Relaxed structures: Au(001) on HfC(001) (rock salt structure)

The metal film is strained to fit the substrate, and the learned potential PET-MAD placed it. DFT then relaxed the substrate's upper half and the film's two nearest planes, with the rest of the film rigid.

The substrate's slab alone (40 C and 40 Hf atoms), relaxed in r2SCAN+rVV10:
80
Lattice="3.2741 9.8222 0 -9.8222 3.2741 0 0 0 26.7662" pbc="T T F"
C -4.911 1.636 5.5
C -1.637 1.636 5.5
C -8.185 4.911 5.5
C -4.911 4.911 5.5
C -1.637 4.911 5.5
C 1.637 4.911 5.5
C -4.911 8.185 5.5
C -1.637 8.185 5.5
C 1.637 8.185 5.5
C -4.911 11.459 5.5
Hf 0 0 5.581
Hf -6.548 3.274 5.581
Hf -3.274 3.274 5.581
Hf 0 3.274 5.581
Hf -6.548 6.548 5.581
Hf -3.274 6.548 5.581
Hf 0 6.548 5.581
Hf -6.548 9.822 5.581
Hf -3.274 9.822 5.581
Hf 0 9.822 5.581
C 0 0 7.819
Hf -4.911 1.637 7.819
Hf -1.637 1.637 7.819
C -6.548 3.274 7.819
C -3.274 3.274 7.819
C 0 3.274 7.819
Hf -8.185 4.911 7.819
Hf -4.911 4.911 7.819
Hf -1.637 4.911 7.819
Hf 1.637 4.911 7.819
C -6.548 6.548 7.819
C -3.274 6.548 7.819
C 0 6.548 7.819
Hf -4.911 8.185 7.819
Hf -1.637 8.185 7.819
Hf 1.637 8.185 7.819
C -6.548 9.822 7.819
C -3.274 9.822 7.819
C 0 9.822 7.819
Hf -4.911 11.459 7.819
Hf 0 0 10.106
C -4.911 1.637 10.132
C -1.637 1.637 10.132
Hf -6.548 3.274 10.106
Hf -3.274 3.274 10.106
Hf 0 3.274 10.106
C -8.185 4.911 10.132
C -4.911 4.911 10.132
C -1.637 4.911 10.132
C 1.637 4.911 10.132
Hf -6.548 6.548 10.106
Hf -3.274 6.548 10.106
Hf 0 6.548 10.106
C -4.911 8.185 10.132
C -1.637 8.185 10.132
C 1.637 8.185 10.132
Hf -6.548 9.822 10.106
Hf -3.274 9.822 10.106
Hf 0 9.822 10.106
C -4.911 11.459 10.132
C 0 0 12.433
Hf -4.911 1.637 12.357
Hf -1.637 1.637 12.357
C -6.548 3.274 12.433
C -3.274 3.274 12.433
C 0 3.274 12.433
Hf -8.185 4.911 12.357
Hf -4.911 4.911 12.357
Hf -1.637 4.911 12.357
Hf 1.637 4.911 12.357
C -6.548 6.548 12.433
C -3.274 6.548 12.433
C 0 6.548 12.433
Hf -4.911 8.185 12.357
Hf -1.637 8.185 12.357
Hf 1.637 8.185 12.357
C -6.548 9.822 12.433
C -3.274 9.822 12.433
C 0 9.822 12.433
Hf -4.911 11.459 12.357

The strained film alone (52 Au atoms), relaxed in r2SCAN+rVV10:
52
Lattice="3.2741 9.8222 0 -9.8222 3.2741 0 0 0 26.7662" pbc="T T F"
Au -1.912 1.791 14.665
Au -5.941 2.295 14.665
Au 0.355 3.554 14.665
Au -3.675 4.057 14.665
Au -7.704 4.561 14.665
Au -1.408 5.82 14.665
Au -5.438 6.324 14.665
Au 0.858 7.583 14.665
Au -3.171 8.087 14.665
Au -7.201 8.591 14.665
Au -0.904 9.85 14.665
Au -4.934 10.354 14.665
Au -6.697 12.62 14.665
Au 0.105 1.541 16.722
Au -3.925 2.045 16.722
Au -1.658 3.808 16.722
Au -5.688 4.311 16.722
Au 0.608 5.571 16.722
Au -3.421 6.074 16.722
Au -7.451 6.578 16.722
Au -1.155 7.837 16.722
Au -5.184 8.341 16.722
Au 1.112 9.6 16.722
Au -2.918 10.104 16.722
Au -6.947 10.608 16.722
Au -4.681 12.371 16.722
Au -1.905 1.799 18.807
Au -5.935 2.303 18.807
Au 0.362 3.562 18.807
Au -3.668 4.065 18.807
Au -7.698 4.569 18.807
Au -1.401 5.828 18.807
Au -5.431 6.332 18.807
Au 0.865 7.591 18.807
Au -3.164 8.095 18.807
Au -7.194 8.599 18.807
Au -0.898 9.858 18.807
Au -4.927 10.362 18.807
Au -6.69 12.628 18.807
Au 0.11 1.547 20.857
Au -3.92 2.051 20.857
Au -1.653 3.814 20.857
Au -5.683 4.317 20.857
Au 0.613 5.577 20.857
Au -3.416 6.08 20.857
Au -7.446 6.584 20.857
Au -1.149 7.843 20.857
Au -5.179 8.347 20.857
Au 1.117 9.606 20.857
Au -2.912 10.11 20.857
Au -6.942 10.614 20.857
Au -4.675 12.377 20.857
